Relaxed crystal structures

CsMnVF6 (Imma), relaxed in r2SCAN+U:
{"group": "Imma", "cell": {"a": 7.487, "b": 7.578, "c": 10.551}, "sites": [["Cs", "4e", 0, 0.25, 0.6284], ["Mn", "4c", 0.25, 0.25, 0.25], ["V", "4a", 0, 0, 0], ["F", "4e", 0, 0.25, 0.3331], ["F", "4e", 0, 0.25, 0.9423], ["F", "16j", 0.1824, 0.042, 0.1236]]}

Cs2MnVF6 (P-6m2), relaxed in r2SCAN+U:
{"group": "P-6m2", "cell": {"a": 6.227, "c": 10.181}, "sites": [["Cs", "1e", "2/3", "1/3", 0], ["Cs", "1d", "1/3", "2/3", 0.5], ["Cs", "2g", 0, 0, 0.2522], ["V", "2h", "1/3", "2/3", 0.1364], ["Mn", "2i", "2/3", "1/3", 0.357], ["F", "3j", 0.1882, 0.8118, 0], ["F", "3k", 0.8124, 0.1876, 0.5], ["F", "6n", 0.4982, 0.5018, 0.2482]]}

CsMnF4 (P4/mbm), relaxed in r2SCAN+U:
{"group": "P4/mbm", "cell": {"a": 5.608, "c": 6.296}, "sites": [["Cs", "2c", 0, 0.5, 0.5], ["Mn", "2a", 0, 0, 0], ["F", "4g", 0.2924, 0.7924, 0], ["F", "4e", 0, 0, 0.2882]]}

Cs2MnVF6 (Pmma), relaxed in r2SCAN+U:
{"group": "Pmma", "cell": {"a": 5.467, "b": 6.296, "c": 10.906}, "sites": [["V", "2a", 0, 0, 0], ["Mn", "2d", 0, 0.5, 0.5], ["Cs", "2e", 0.25, 0, 0.6684], ["Cs", "2f", 0.25, 0.5, 0.165], ["F", "2e", 0.25, 0, 0.1442], ["F", "4k", 0.25, 0.2167, 0.928], ["F", "2f", 0.25, 0.5, 0.6482], ["F", "4k", 0.25, 0.2783, 0.4259]]}

CsMnF4 (Pmma), relaxed in r2SCAN+U:
{"group": "Pmma", "cell": {"a": 7.915, "b": 4.006, "c": 6.288}, "sites": [["Mn", "2a", 0, 0, 0], ["Cs", "2f", 0.25, 0.5, 0.4535], ["F", "2e", 0.25, 0, 0.066], ["F", "2b", 0, 0.5, 0], ["F", "4i", 0.9617, 0, 0.2843]]}
